Relaxed structures: bilayer Zr2SiAsTe2

The layers stand free in vacuum.

The bilayer (2 As, 2 Si, 4 Te and 4 Zr atoms), relaxed in r2SCAN+rVV10:
12
Lattice="3.7301 0 0 0 3.7301 0 0 0 32.4" pbc="T T F"
Te 0 1.865 7.713
Zr 1.865 0 9.102
As 0 0 11.18
Si 1.865 1.865 11.179
Zr 0 1.865 13.258
Te 1.865 0 14.634
Te 0 1.865 17.766
Zr 1.865 0 19.142
As 0 0 21.22
Si 1.865 1.865 21.221
Zr 0 1.865 23.298
Te 1.865 0 24.687

One layer alone (1 As, 1 Si, 2 Te and 2 Zr atoms), relaxed in r2SCAN+rVV10:
6
Lattice="3.7301 0 0 0 3.7301 0 0 0 32.4" pbc="T T F"
Te 0 1.865 17.756
Zr 1.865 0 19.144
As 0 0 21.222
Si 1.865 1.865 21.222
Zr 0 1.865 23.301
Te 1.865 0 24.688
